Relaxed point defects in MgCdLiAlTe4 (I-4)

Each is one defect in a periodic cell, named by the atoms that it adds and removes. Nearby atoms may have rearranged, and its site needn't be the most stable one. Unless it was free, the lattice is the bulk crystal's, which may come from another functional.

Te in place of one Li atom (Al6Cd6Li5Mg6Te25, charge -2, atomic moments summing to 0.6 μB), loosely relaxed in r2SCAN:
48
Lattice="3.1748 -9.5244 -6.3662 3.1748 9.5244 -6.3662 9.5244 -3.1748 6.3662" pbc="T T T"
Cd 6.187 -3.089 -9.603
Al 9.425 0.025 -9.524
Cd 6.176 2.865 -9.359
Te 4.388 -1.375 -8.309
Te 7.883 -4.816 -8.067
Te 10.915 -1.479 -7.951
Te 4.687 4.932 -7.954
Te 7.837 1.178 -7.8
Mg 9.361 3.054 -6.426
Li 6.287 -6.311 -6.348
Mg 3.48 -3.192 -6.339
Mg 9.073 -2.939 -6.303
Mg 3.356 3.198 -6.227
Te 6.313 -2.064 -5.742
Te 10.99 -4.651 -4.974
Te 13.998 -1.616 -4.88
Te 7.767 -8.058 -4.776
Te 5.097 1.623 -4.806
Te 11.294 1.826 -4.773
Te 7.809 4.718 -4.773
Te 4.816 8.056 -4.804
Te 4.638 -5.066 -4.561
Te 8.655 -1.735 -3.767
Al 6.293 -3.241 -3.381
Al 12.393 -3.093 -3.403
Cd 3.303 0.052 -3.279
Cd 9.502 -6.352 -3.226
Al 6.283 3.258 -3.186
Cd 9.464 6.4 -3.174
Cd 9.797 0.554 -2.789
Te 4.867 -1.722 -1.678
Te 1.533 1.708 -1.687
Te 11.23 4.708 -1.66
Te 11.242 -7.992 -1.631
Te 7.714 -4.794 -1.636
Te 11.335 -1.588 -1.474
Te 7.771 1.947 -1.439
Li 9.454 -9.427 -0.106
Li 9.495 -3.209 -0.149
Mg 12.668 -12.599 -0.018
Li 3.192 -3.101 -0.022
Mg 6.331 -0.013 -0.049
Li 9.577 3.323 0.058
Te 11.123 -4.796 1.517
Te 10.954 1.478 1.528
Te 8.035 -1.527 1.573
Al 9.648 -6.234 3.14
Al 9.499 0.007 3.155

Te in place of one Mg atom (Al6Cd6Li6Mg5Te25, charge +2), relaxed in r2SCAN:
48
Lattice="3.1748 -9.5244 -6.3662 3.1748 9.5244 -6.3662 9.5244 -3.1748 6.3662" pbc="T T T"
Cd 6.259 -3.259 -9.452
Te 8.009 -4.9 -7.959
Te 4.698 -1.453 -7.954
Te 11.004 -1.499 -7.976
Te 8.004 1.467 -7.95
Te 4.682 4.883 -7.949
Te 3.174 -9.516 -6.366
Mg 3.176 3.142 -6.371
Li 6.372 -6.32 -6.296
Mg 9.489 -3.182 -6.343
Li 6.346 0.009 -6.339
Te 7.827 -8.017 -4.773
Te 4.885 -4.661 -4.773
Te 11.218 -4.699 -4.775
Te 7.8 -1.659 -4.768
Te 4.89 1.679 -4.755
Te 7.805 4.663 -4.761
Te 11.208 1.653 -4.737
Te 14.05 -1.532 -4.633
Te 4.97 7.888 -4.642
Cd 3.289 -0.125 -3.284
Cd 9.509 -6.342 -3.185
Al 6.372 -3.18 -3.181
Cd 9.482 -0.022 -3.189
Al 6.353 3.165 -3.161
Al 6.4 -9.445 -3.131
Cd 3.278 -6.258 -3.11
Al 12.629 -3.253 -3.131
Te 1.633 1.772 -1.75
Te 11.072 4.556 -1.748
Te 11.17 -8.057 -1.603
Te 7.872 -4.646 -1.609
Te 4.869 -1.718 -1.595
Te 11.18 -1.696 -1.624
Te 7.889 1.723 -1.603
Li 9.457 -9.485 -0.072
Li 3.234 -3.218 -0.064
Mg 12.7 -6.353 -0.015
Mg 6.369 -6.338 -0.007
Li 9.528 -3.182 -0.033
Mg 6.365 0.021 -0.025
Li 9.502 3.142 0.069
Te 10.987 -4.834 1.572
Te 8.063 -1.522 1.561
Te 10.999 1.479 1.608
Al 9.602 -6.411 3.117
Cd 6.268 -3.085 3.067
Al 9.432 0.042 3.132

Li in place of one Te atom (Al6Cd6Li7Mg6Te23, charge +3), relaxed in r2SCAN:
48
Lattice="3.1748 -9.5244 -6.3662 3.1748 9.5244 -6.3662 9.5244 -3.1748 6.3662" pbc="T T T"
Cd 6.329 -3.394 -9.48
Li 6.438 0.048 -9.512
Te 4.745 -1.433 -8.009
Te 8.024 -4.928 -7.884
Te 11.075 -1.461 -7.85
Te 4.609 5 -7.846
Li 6.33 -6.411 -6.355
Mg 9.504 -3.224 -6.312
Mg 3.216 -3.136 -6.35
Li 6.044 -0.272 -5.922
Te 7.908 -7.986 -4.759
Te 4.961 -4.651 -4.775
Te 11.267 -4.67 -4.743
Te 7.891 -1.683 -4.681
Te 14.25 -1.667 -4.704
Te 11.292 1.64 -4.687
Te 4.893 1.761 -4.739
Te 7.753 4.805 -4.68
Te 4.846 8.009 -4.698
Al 6.906 -9.981 -3.577
Cd 2.754 -5.743 -3.535
Cd 3.2 0.017 -3.229
Cd 9.655 -6.354 -3.116
Al 6.367 -3.141 -3.109
Al 12.626 -3.135 -3.145
Cd 9.536 0.023 -3.112
Al 6.373 3.183 -3.117
Te 1.58 1.743 -1.662
Te 11.28 -8.048 -1.574
Te 7.86 -4.706 -1.627
Te 4.848 -1.656 -1.6
Te 11.175 -1.7 -1.56
Te 7.933 1.769 -1.589
Te 11.169 4.69 -1.568
Mg 6.442 0.027 -0.067
Li 9.612 -9.443 -0.002
Li 9.504 -3.194 -0.004
Li 3.228 -3.127 -0.045
Mg 12.66 -0.004 0.032
Li 9.54 3.222 0.025
Mg 6.672 -5.928 0.48
Te 11.003 -4.831 1.604
Te 8.058 -1.505 1.599
Te 10.961 1.533 1.581
Al 9.516 -6.266 3.229
Cd 6.41 -3.13 3.221
Al 9.543 -0.003 3.161
Mg 9.591 -3.106 6.215

Li in place of one Te atom (Al6Cd6Li7Mg6Te23, charge -1), relaxed in r2SCAN:
48
Lattice="3.1748 -9.5244 -6.3662 3.1748 9.5244 -6.3662 9.5244 -3.1748 6.3662" pbc="T T T"
Mg 6.348 0.007 -12.671
Te 8.171 -1.255 -10.884
Cd 6.486 -3.158 -9.599
Li 6.786 0.505 -9.163
Cd 6.746 3.301 -8.754
Te 8.086 -4.867 -7.969
Te 4.772 -1.406 -7.988
Te 11.277 -1.593 -7.938
Te 4.538 5.036 -7.946
Mg 9.043 2.579 -7.253
Mg 9.638 -3.17 -6.386
Li 6.385 -6.308 -6.293
Mg 3.2 -3.142 -6.347
Li 12.807 -0.015 -6.25
Li 6.277 6.424 -6.267
Li 6.129 -0.174 -5.974
Te 7.862 4.532 -4.966
Te 11.132 1.754 -4.944
Te 7.888 -8.017 -4.748
Te 4.824 -4.662 -4.742
Te 11.306 -4.661 -4.723
Te 7.927 -1.698 -4.721
Te 4.803 1.735 -4.713
Te 14.356 -1.565 -4.553
Al 12.585 3.195 -3.266
Cd 9.532 -6.309 -3.216
Al 6.349 -3.214 -3.212
Al 12.739 -3.088 -3.19
Cd 9.639 0.09 -3.245
Al 6.417 3.23 -3.235
Cd 3.131 -0.009 -3.142
Al 6.6 -9.19 -2.645
Te 7.9 1.727 -1.652
Te 11.211 -8.013 -1.601
Te 7.694 -4.82 -1.617
Te 4.856 -1.703 -1.614
Te 11.162 -1.705 -1.6
Te 1.512 1.728 -1.557
Te 11.172 4.712 -1.637
Li 9.417 -3.253 -0.077
Mg 6.382 0.034 -0.027
Mg 12.669 0.056 -0.036
Li 9.563 3.196 -0.02
Te 10.969 -4.806 1.575
Te 8.091 -1.485 1.575
Te 11.017 1.547 1.649
Cd 6.322 -3.289 2.997
Al 9.533 0.013 3.207

Li in place of one Te atom (Al6Cd6Li7Mg6Te23, charge -3), relaxed in r2SCAN:
48
Lattice="3.1748 -9.5244 -6.3662 3.1748 9.5244 -6.3662 9.5244 -3.1748 6.3662" pbc="T T T"
Mg 6.327 -0.007 -12.651
Te 8.109 -1.317 -10.938
Cd 6.436 -3.164 -9.622
Li 6.872 0.575 -9.229
Cd 6.857 3.237 -8.865
Te 8.095 -4.854 -7.981
Te 4.816 -1.342 -7.954
Te 11.204 -1.461 -7.918
Te 4.626 5.031 -7.901
Mg 8.727 2.274 -6.921
Mg 3.234 -3.063 -6.359
Mg 9.643 -3.125 -6.386
Mg 3.212 3.203 -6.414
Li 6.419 -6.299 -6.292
Li 12.768 0.047 -6.224
Li 6.57 0.126 -6.182
Li 6.341 6.431 -6.229
Te 11.143 1.831 -4.892
Te 7.913 4.591 -4.879
Te 7.946 -8.021 -4.823
Te 4.852 -4.621 -4.812
Te 4.909 1.69 -4.765
Te 11.271 -4.675 -4.698
Te 7.881 -1.74 -4.717
Te 14.32 -1.575 -4.577
Cd 9.601 0.088 -3.361
Cd 9.468 -6.322 -3.189
Al 6.376 -3.284 -3.183
Al 12.74 -3.097 -3.184
Al 6.43 3.236 -3.247
Cd 9.459 6.318 -3.247
Cd 3.194 0.075 -3.142
Al 6.448 -9.047 -2.703
Te 7.921 1.717 -1.674
Te 11.225 -7.98 -1.591
Te 7.585 -4.972 -1.556
Te 4.896 -1.706 -1.622
Te 11.15 -1.688 -1.614
Te 11.183 4.71 -1.604
Te 1.491 1.752 -1.512
Li 9.394 -3.344 -0.107
Mg 6.437 0.012 -0.046
Li 9.549 3.19 -0.001
Te 11.019 -4.77 1.621
Te 8.11 -1.518 1.594
Te 11.008 1.49 1.633
Al 9.49 -6.335 3.151
Al 9.522 0.004 3.227

Li in place of one Te atom (Al6Cd6Li7Mg6Te23, charge -2, atomic moments summing to 0.3 μB), loosely relaxed in r2SCAN:
48
Lattice="3.1748 -9.5244 -6.3662 3.1748 9.5244 -6.3662 9.5244 -3.1748 6.3662" pbc="T T T"
Mg 6.345 -0.004 -12.679
Te 8.143 -1.303 -10.933
Cd 6.46 -3.146 -9.593
Li 6.867 0.559 -9.24
Cd 6.746 3.257 -8.788
Te 8.091 -4.853 -7.965
Te 11.246 -1.534 -7.929
Te 4.848 -1.326 -7.938
Te 4.567 5.039 -7.907
Mg 8.881 2.426 -7.088
Mg 3.255 -3.082 -6.354
Mg 9.641 -3.141 -6.362
Li 6.404 -6.301 -6.286
Li 6.311 6.418 -6.25
Li 12.79 0.026 -6.247
Li 6.543 0.174 -6.183
Te 11.127 1.778 -4.907
Te 7.882 4.557 -4.916
Te 7.917 -8.023 -4.775
Te 4.826 -4.653 -4.76
Te 11.293 -4.667 -4.688
Te 7.883 -1.704 -4.723
Te 4.86 1.694 -4.728
Te 14.337 -1.575 -4.585
Cd 9.616 0.071 -3.282
Cd 9.495 -6.317 -3.187
Al 6.353 -3.247 -3.198
Al 12.764 -3.096 -3.172
Cd 3.164 0.01 -3.154
Al 6.416 3.229 -3.231
Al 12.619 3.183 -3.244
Al 6.517 -9.15 -2.677
Te 7.91 1.723 -1.651
Te 11.238 -7.981 -1.586
Te 7.612 -4.909 -1.574
Te 4.869 -1.706 -1.61
Te 11.167 -1.703 -1.597
Te 11.176 4.71 -1.629
Te 1.519 1.733 -1.548
Li 9.398 -3.302 -0.095
Mg 6.403 0.027 -0.03
Mg 12.706 0.036 -0.018
Li 9.554 3.2 -0.002
Te 10.991 -4.797 1.589
Te 8.104 -1.495 1.586
Te 11.019 1.529 1.65
Cd 6.305 -3.251 3.046
Al 9.533 0.014 3.22

Mg in place of one Te atom (Al6Cd6Li6Mg7Te23, charge +4), relaxed in r2SCAN:
48
Lattice="3.1748 -9.5244 -6.3662 3.1748 9.5244 -6.3662 9.5244 -3.1748 6.3662" pbc="T T T"
Te 7.925 -1.282 -10.913
Cd 6.215 -3.263 -9.374
Te 8.136 -4.762 -7.989
Te 11.157 -1.519 -7.793
Te 4.751 -1.437 -7.832
Te 4.507 5.031 -7.727
Li 6.493 -6.243 -6.634
Mg 3.181 -3.166 -6.325
Li 6.247 6.503 -6.261
Mg 9.539 -3.202 -6.211
Li 6.279 -0.059 -6.093
Mg 4.778 -7.862 -4.937
Te 7.696 4.736 -4.778
Te 7.792 -7.968 -4.69
Te 4.914 -4.845 -4.697
Te 11.34 -4.663 -4.705
Te 7.799 -1.73 -4.659
Te 11.244 1.53 -4.685
Te 4.857 1.675 -4.663
Te 14.373 -1.715 -4.641
Al 6.931 -10.047 -3.466
Cd 2.625 -5.75 -3.354
Cd 3.244 -0.114 -3.176
Cd 9.693 -6.268 -3.078
Al 6.381 -3.231 -3.055
Cd 9.477 -0.054 -3.069
Al 6.37 3.158 -3.134
Al 12.608 3.164 -3.137
Al 12.734 -3.202 -3.039
Te 7.909 -4.705 -1.552
Te 11.198 -1.724 -1.56
Te 7.863 1.715 -1.559
Te 10.948 4.511 -1.643
Te 11.197 -8.06 -1.519
Te 4.815 -1.795 -1.536
Te 1.508 1.631 -1.533
Mg 12.48 6.22 -0.294
Mg 6.378 -0.032 -0.067
Li 9.667 -9.528 0.107
Li 9.552 -3.17 0.072
Mg 12.63 -0.077 0.114
Li 9.471 3.065 0.132
Mg 6.672 -5.999 0.491
Te 10.973 -4.894 1.688
Te 8.033 -1.495 1.655
Te 10.979 1.479 1.705
Cd 6.321 -3.193 3.138
Al 9.48 0.013 3.253

Mg in place of one Te atom (Al6Cd6Li6Mg7Te23, charge -2), relaxed in r2SCAN:
48
Lattice="3.1748 -9.5244 -6.3662 3.1748 9.5244 -6.3662 9.5244 -3.1748 6.3662" pbc="T T T"
Cd 6.463 -3.103 -9.651
Al 9.307 -0.062 -9.601
Te 4.586 4.828 -8.199
Te 11.134 -1.415 -8.052
Mg 7.275 0.75 -8.108
Te 4.945 -1.242 -7.98
Te 8.05 -4.779 -7.928
Mg 8.726 2.624 -6.499
Mg 9.721 -3.119 -6.412
Mg 3.28 -2.979 -6.416
Li 6.389 -6.312 -6.349
Mg 15.825 -3.225 -6.342
Li 6.778 0.321 -5.41
Te 4.959 7.815 -5.074
Te 4.936 -4.526 -4.891
Te 11.113 1.765 -4.915
Te 7.796 -8.052 -4.788
Te 7.812 4.703 -4.775
Te 11.261 -4.695 -4.673
Te 14.317 -1.612 -4.677
Te 4.746 1.79 -4.654
Te 8.027 -1.816 -4.616
Cd 9.41 -6.356 -3.16
Al 6.413 -3.267 -3.158
Al 12.782 -3.089 -3.223
Cd 9.67 0.06 -3.23
Al 6.341 3.283 -3.168
Cd 3.098 0.024 -3.125
Cd 3.881 -6.254 -2.758
Te 4.884 -1.702 -1.662
Te 7.863 1.72 -1.669
Te 11.155 4.672 -1.674
Te 11.256 -7.939 -1.598
Te 11.19 -1.738 -1.582
Te 7.562 -4.952 -1.501
Te 1.455 1.745 -1.547
Li 3.185 -3.388 -0.26
Li 9.371 -3.29 -0.124
Mg 12.693 0.085 -0.083
Mg 6.345 0.042 -0.028
Li 9.514 3.206 -0.019
Li 9.597 -9.507 0.064
Te 10.983 -4.769 1.56
Te 8.096 -1.461 1.557
Te 11.01 1.553 1.613
Al 9.452 -6.344 3.076
Cd 6.354 -3.137 3.125
Al 9.529 0.047 3.19

Mg in place of one Te atom (Al6Cd6Li6Mg7Te23, charge -4), relaxed in r2SCAN:
48
Lattice="3.1748 -9.5244 -6.3662 3.1748 9.5244 -6.3662 9.5244 -3.1748 6.3662" pbc="T T T"
Cd 7.457 -1.76 -8.603
Mg 7.169 1.127 -8.637
Te 8.036 -4.782 -8.122
Te 11.022 -1.293 -8.064
Te 4.382 4.752 -8.093
Te 4.41 -1.492 -7.816
Li 6.422 -6.324 -6.562
Li 6.379 5.975 -6.622
Mg 9.567 -3.107 -6.531
Mg 8.709 2.413 -6.518
Mg 3.178 9.397 -6.279
Li 6.381 -0.182 -6.202
Li 12.815 -0.145 -6.178
Te 5.18 7.895 -5.236
Te 7.985 -7.962 -5.025
Te 4.976 -4.58 -5.048
Te 11.134 1.709 -4.92
Te 11.235 -4.607 -4.798
Te 4.849 1.617 -4.774
Te 7.872 4.555 -4.777
Te 8.008 -1.686 -4.693
Te 14.487 -1.745 -4.375
Al 6.188 -9.344 -3.492
Cd 9.508 -6.329 -3.283
Al 6.453 -3.28 -3.325
Cd 3.111 0.004 -3.176
Cd 9.661 0.079 -3.179
Al 6.327 3.176 -3.194
Cd 9.365 6.39 -3.181
Al 12.67 -3.182 -3.098
Al 12.475 3.155 -3.149
Cd 4.194 -5.586 -2.321
Te 4.855 -1.847 -1.772
Te 11.066 -8.149 -1.654
Te 7.616 -4.976 -1.658
Te 7.865 1.661 -1.656
Te 11.068 -1.759 -1.551
Te 1.384 1.674 -1.598
Te 11.018 4.69 -1.569
Li 9.338 -3.403 -0.105
Mg 6.355 -0.123 -0.148
Mg 12.483 -6.415 0.021
Mg 12.54 0.003 0.087
Li 9.505 3.07 0.087
Te 8.001 -1.614 1.55
Te 10.859 -4.876 1.688
Te 10.997 1.532 1.763
Al 9.474 -0.027 3.108

Mg in place of one Te atom (Al6Cd6Li6Mg7Te23, charge +3, atomic moments summing to 0.3 μB), relaxed in r2SCAN:
48
Lattice="3.1748 -9.5244 -6.3662 3.1748 9.5244 -6.3662 9.5244 -3.1748 6.3662" pbc="T T T"
Cd 6.372 -3.456 -9.593
Mg 6.695 0.102 -9.47
Te 4.805 -1.43 -8.065
Te 8.022 -4.918 -7.893
Te 11.01 -1.43 -7.882
Te 4.583 4.984 -7.869
Li 6.358 -6.413 -6.353
Mg 9.529 -3.204 -6.325
Mg 3.237 -3.141 -6.329
Li 6.121 -0.227 -5.953
Te 4.864 7.895 -4.852
Te 4.983 -4.651 -4.78
Te 7.825 -8.006 -4.724
Te 11.25 -4.704 -4.747
Te 7.895 -1.696 -4.681
Te 14.328 -1.712 -4.685
Te 11.289 1.591 -4.703
Te 4.888 1.739 -4.738
Te 7.75 4.751 -4.686
Cd 2.8 -5.729 -3.516
Al 6.475 -9.672 -3.293
Al 12.609 -3.162 -3.171
Cd 3.188 0.019 -3.222
Cd 9.572 -6.381 -3.142
Al 6.375 -3.138 -3.098
Cd 9.507 0.025 -3.101
Al 6.365 3.163 -3.106
Te 11.102 4.67 -1.65
Te 11.293 -8.009 -1.59
Te 7.86 -4.697 -1.602
Te 11.176 -1.724 -1.581
Te 4.843 -1.65 -1.612
Te 1.57 1.742 -1.645
Te 7.887 1.731 -1.553
Li 9.596 -9.443 -0.07
Li 3.312 -3.238 -0.125
Li 9.505 -3.19 0.007
Mg 6.372 0.014 0.012
Mg 12.663 -0.039 0.019
Li 9.532 3.208 0.005
Mg 6.65 -5.991 0.455
Te 10.939 1.492 1.544
Te 11.01 -4.837 1.595
Te 8.051 -1.512 1.609
Al 9.494 -6.284 3.189
Cd 6.314 -3.072 3.195
Al 9.53 -0.013 3.168
Mg 9.583 -3.206 6.125

Mg in place of one Te atom (Al6Cd6Li6Mg7Te23, charge -1, atomic moments summing to 0.3 μB), relaxed in r2SCAN:
48
Lattice="3.1748 -9.5244 -6.3662 3.1748 9.5244 -6.3662 9.5244 -3.1748 6.3662" pbc="T T T"
Cd 6.488 -3.189 -9.597
Al 9.384 -0.005 -9.506
Mg 7.033 1.054 -8.749
Te 4.432 4.928 -8.121
Te 8.074 -4.873 -7.909
Te 11.102 -1.402 -7.947
Te 4.93 -1.326 -7.945
Mg 8.826 2.776 -6.71
Li 6.317 6.157 -6.533
Mg 9.679 -3.174 -6.367
Mg 3.24 -3.04 -6.393
Li 6.385 -6.376 -6.323
Mg 3.187 9.429 -6.341
Li 6.498 0.039 -5.986
Te 11.066 1.755 -4.962
Te 4.934 -4.558 -4.875
Te 4.987 7.839 -4.928
Te 7.839 -8.075 -4.763
Te 7.822 4.654 -4.779
Te 11.315 -4.688 -4.666
Te 8.008 -1.714 -4.678
Te 4.847 1.709 -4.708
Te 14.499 -1.636 -4.5
Cd 9.479 -6.376 -3.178
Al 6.432 -3.211 -3.218
Al 12.807 -3.122 -3.158
Cd 3.147 -0.009 -3.161
Cd 9.657 0.078 -3.197
Al 6.383 3.207 -3.16
Cd 3.866 -5.694 -2.394
Te 4.864 -1.755 -1.655
Te 11.104 4.705 -1.652
Te 11.254 -7.996 -1.583
Te 7.653 -4.876 -1.579
Te 11.2 -1.735 -1.589
Te 1.498 1.688 -1.558
Te 7.888 1.691 -1.61
Li 9.393 -3.26 -0.109
Mg 6.347 -0.014 -0.021
Mg 12.689 0.027 -0.011
Li 9.546 3.168 0.016
Li 9.669 -9.505 0.152
Te 10.964 -4.781 1.553
Te 8.081 -1.498 1.589
Te 11.019 1.513 1.658
Al 9.354 -6.282 3.04
Cd 6.288 -3.116 3.141
Al 9.535 -0.006 3.214

Mg in place of one Te atom (Al6Cd6Li6Mg7Te23, charge -3, atomic moments summing to 0.3 μB), relaxed in r2SCAN:
48
Lattice="3.1748 -9.5244 -6.3662 3.1748 9.5244 -6.3662 9.5244 -3.1748 6.3662" pbc="T T T"
Cd 7.435 -1.738 -8.577
Mg 7.251 1.098 -8.633
Te 8.012 -4.756 -8.135
Te 4.349 4.824 -8.054
Te 11.045 -1.337 -8.029
Te 4.363 -1.602 -7.845
Mg 8.986 2.783 -6.732
Li 6.402 -6.306 -6.551
Mg 9.589 -3.163 -6.509
Li 6.312 6.069 -6.545
Mg 3.19 9.407 -6.279
Li 6.212 -0.338 -6.213
Li 12.808 -0.182 -6.151
Te 5.19 7.975 -5.116
Te 8.019 -7.935 -5.045
Te 4.889 -4.678 -4.932
Te 11.109 1.702 -4.942
Te 11.275 -4.622 -4.796
Te 4.863 1.62 -4.802
Te 7.864 4.589 -4.802
Te 7.959 -1.743 -4.721
Te 14.52 -1.742 -4.338
Al 6.328 -9.286 -3.418
Cd 9.575 -6.363 -3.295
Al 6.402 -3.291 -3.316
Cd 3.125 -0.017 -3.198
Cd 9.598 0.062 -3.226
Al 6.322 3.196 -3.216
Al 12.455 3.188 -3.197
Cd 9.391 6.378 -3.181
Al 12.694 -3.194 -3.089
Cd 3.92 -5.629 -2.29
Te 4.835 -1.852 -1.75
Te 7.697 -4.915 -1.683
Te 7.853 1.671 -1.676
Te 11.054 -8.208 -1.647
Te 11.074 -1.736 -1.593
Te 1.42 1.648 -1.615
Te 11.03 4.681 -1.565
Mg 6.376 -0.129 -0.151
Li 9.382 -3.352 -0.108
Mg 12.451 -6.487 0.037
Mg 12.523 -0.011 0.089
Li 9.519 3.041 0.085
Te 8.01 -1.621 1.546
Te 10.861 -4.874 1.652
Te 11.007 1.524 1.77
Al 9.489 -0.048 3.105

Cd in place of one Te atom (Al6Cd7Li6Mg6Te23, charge +4), relaxed in r2SCAN:
48
Lattice="3.1748 -9.5244 -6.3662 3.1748 9.5244 -6.3662 9.5244 -3.1748 6.3662" pbc="T T T"
Cd 6.244 -3.298 -9.609
Te 7.806 -5.015 -8.021
Te 4.63 5.002 -7.956
Te 10.952 -1.517 -7.937
Te 4.859 -1.448 -7.935
Mg 9.31 -3.352 -6.544
Li 6.199 -6.488 -6.397
Mg 3.206 -3.089 -6.409
Li 6.395 0.057 -6.304
Te 4.919 -4.656 -4.853
Te 4.859 1.691 -4.87
Te 7.794 -7.978 -4.763
Te 14.068 -1.652 -4.813
Te 7.886 -1.64 -4.778
Te 11.168 1.656 -4.771
Te 4.694 8.051 -4.781
Te 11.211 -4.56 -4.727
Cd 11.008 -1.5 -4.684
Te 7.649 4.833 -4.744
Al 6.649 -9.916 -3.599
Cd 2.719 -5.814 -3.649
Cd 3.104 0.016 -3.344
Al 6.285 -3.141 -3.181
Al 6.234 3.191 -3.239
Cd 9.535 -6.352 -3.147
Al 12.815 -3.235 -3.04
Cd 9.289 0.262 -3.035
Te 1.476 1.709 -1.752
Te 11.275 -7.976 -1.681
Te 7.823 -4.634 -1.683
Te 11.188 -1.664 -1.658
Te 4.773 -1.63 -1.717
Te 11.108 4.653 -1.657
Te 7.728 1.884 -1.522
Li 9.524 -9.339 -0.243
Li 9.446 -3.127 -0.068
Li 3.127 -3.019 -0.079
Mg 6.284 0.006 -0.076
Mg 12.676 0.074 -0.025
Li 9.487 3.29 -0.001
Mg 6.542 -5.873 0.361
Te 10.905 -4.836 1.488
Te 7.973 -1.481 1.533
Te 10.895 1.545 1.485
Cd 6.379 -3.164 3.129
Al 9.491 0.007 3.073
Al 9.507 -6.268 3.172
Mg 9.483 -3.11 6.166

Cd in place of one Te atom (Al6Cd7Li6Mg6Te23, charge -2), relaxed in r2SCAN:
48
Lattice="3.1748 -9.5244 -6.3662 3.1748 9.5244 -6.3662 9.5244 -3.1748 6.3662" pbc="T T T"
Mg 6.345 0.012 -12.64
Cd 6.407 -3.129 -9.578
Al 9.43 -0.133 -9.598
Cd 6.389 2.934 -9.579
Cd 8.075 1.455 -8.169
Te 4.678 4.844 -8.077
Te 11.112 -1.525 -8.028
Te 4.868 -1.257 -8.009
Te 7.988 -4.844 -7.89
Mg 9.622 -3.149 -6.362
Mg 3.288 -2.991 -6.443
Mg 3.199 3.214 -6.415
Li 6.337 -6.337 -6.258
Li 6.624 0.28 -6.172
Mg 9.007 2.819 -6.091
Te 4.913 7.834 -4.964
Te 13.945 -1.681 -4.948
Te 7.841 -8.119 -4.837
Te 4.834 -4.575 -4.839
Te 11.24 1.769 -4.764
Te 11.157 -4.756 -4.661
Te 7.879 -1.701 -4.719
Te 4.875 1.747 -4.705
Te 7.798 4.814 -4.624
Al 6.352 -3.249 -3.201
Al 12.692 -3.152 -3.227
Cd 3.179 0.043 -3.159
Cd 9.611 0.017 -3.25
Cd 9.36 -6.425 -3.149
Al 6.339 3.263 -3.114
Te 11.248 -7.97 -1.603
Te 4.891 -1.69 -1.64
Te 11.172 -1.732 -1.586
Te 1.502 1.726 -1.553
Te 7.913 1.73 -1.645
Te 11.24 4.639 -1.556
Te 7.577 -4.889 -1.533
Li 3.24 -3.31 -0.163
Li 9.425 -9.405 -0.102
Li 9.401 -3.311 -0.11
Mg 6.422 0.009 -0.039
Li 9.514 3.201 0.041
Te 11.013 -4.776 1.592
Te 8.119 -1.511 1.594
Te 11.018 1.514 1.625
Al 9.563 -6.318 3.2
Al 9.541 0.017 3.205
Cd 6.476 -3.17 3.257

Cd in place of one Te atom (Al6Cd7Li6Mg6Te23, charge -4), relaxed in r2SCAN:
48
Lattice="3.1748 -9.5244 -6.3662 3.1748 9.5244 -6.3662 9.5244 -3.1748 6.3662" pbc="T T T"
Mg 6.388 -0.031 -12.597
Cd 6.37 -3.236 -9.588
Al 9.324 -0.093 -9.216
Cd 6.108 2.477 -8.79
Te 7.996 -4.959 -7.966
Te 4.631 -1.616 -8
Te 11.114 -1.579 -7.84
Te 4.729 4.961 -7.832
Cd 8.413 1.701 -7.68
Li 6.348 0.07 -6.672
Mg 9.501 -3.238 -6.318
Li 12.669 0.01 -6.258
Mg 3.282 -3.315 -6.19
Li 6.359 -6.352 -6.14
Te 7.56 -1.878 -4.938
Cd 8.508 1.027 -4.918
Te 11.188 -4.856 -4.771
Te 14.094 -1.785 -4.762
Te 4.928 1.638 -4.764
Te 4.923 7.898 -4.765
Te 7.813 -8.192 -4.675
Te 11.456 1.875 -4.711
Te 7.925 4.769 -4.636
Te 4.657 -4.984 -4.464
Al 6.295 -3.349 -3.241
Al 12.628 -3.278 -3.185
Al 6.414 3.166 -3.17
Cd 9.428 -6.458 -3.146
Cd 3.289 0.062 -3.079
Cd 9.615 6.369 -3.038
Te 11.222 -1.615 -1.796
Te 7.934 1.57 -1.808
Te 8.123 -4.408 -1.644
Te 4.931 -1.745 -1.574
Te 11.217 -8.095 -1.548
Te 1.529 1.709 -1.495
Te 11.268 4.651 -1.519
Mg 12.749 -0.092 -0.105
Li 9.507 3.047 -0.091
Mg 6.648 -6.066 0.012
Li 3.293 -3.195 0.05
Li 9.8 -3.015 0.011
Mg 6.414 0.061 -0.031
Te 8.107 -1.523 1.632
Te 11.017 1.4 1.594
Te 11.155 -4.763 1.684
Al 9.551 -0.031 3.245
Al 9.682 -6.288 3.286

Cd in place of one Te atom (Al6Cd7Li6Mg6Te23, charge +1, atomic moments summing to 0.4 μB), relaxed in r2SCAN:
48
Lattice="3.1748 -9.5244 -6.3662 3.1748 9.5244 -6.3662 9.5244 -3.1748 6.3662" pbc="T T T"
Mg 6.356 0.033 -12.686
Cd 6.345 -3.206 -9.555
Cd 6.178 3.343 -9.421
Te 7.972 -4.916 -7.951
Te 4.714 -1.459 -7.974
Te 11.064 -1.47 -7.865
Te 4.567 4.969 -7.833
Li 6.328 -6.406 -6.38
Mg 9.519 -3.238 -6.372
Li 6.337 -0.026 -6.331
Te 7.894 -8.109 -4.911
Te 4.798 -4.734 -4.836
Te 11.256 -4.686 -4.759
Te 7.824 -1.716 -4.767
Te 4.894 1.66 -4.784
Te 14.191 -1.627 -4.677
Te 11.224 1.632 -4.708
Te 7.7 4.808 -4.669
Te 4.871 8.047 -4.691
Cd 9.625 -6.512 -3.339
Al 6.257 -3.223 -3.273
Al 6.507 -9.581 -3.204
Al 12.701 -3.174 -3.165
Cd 9.497 -0.057 -3.151
Cd 3.161 -0.036 -3.244
Al 6.311 3.151 -3.144
Al 12.661 3.206 -3.132
Cd 9.527 6.402 -3.104
Cd 5.385 -7.366 -2.176
Te 7.7 -4.918 -1.791
Te 4.824 -1.758 -1.662
Te 11.194 -8.124 -1.637
Te 11.137 -1.771 -1.586
Te 1.523 1.652 -1.637
Te 7.887 1.712 -1.622
Te 11.168 4.679 -1.562
Mg 12.66 -6.348 -0.071
Li 9.427 -3.326 -0.093
Mg 6.428 -0.097 -0.11
Li 9.57 -9.514 0.038
Li 3.131 -3.083 0.006
Mg 12.629 -0.048 0.025
Li 9.532 3.164 0.015
Mg 6.551 -5.97 0.473
Te 10.945 -4.885 1.582
Te 8.062 -1.594 1.573
Te 10.97 1.49 1.617
Al 9.534 -0.07 3.158
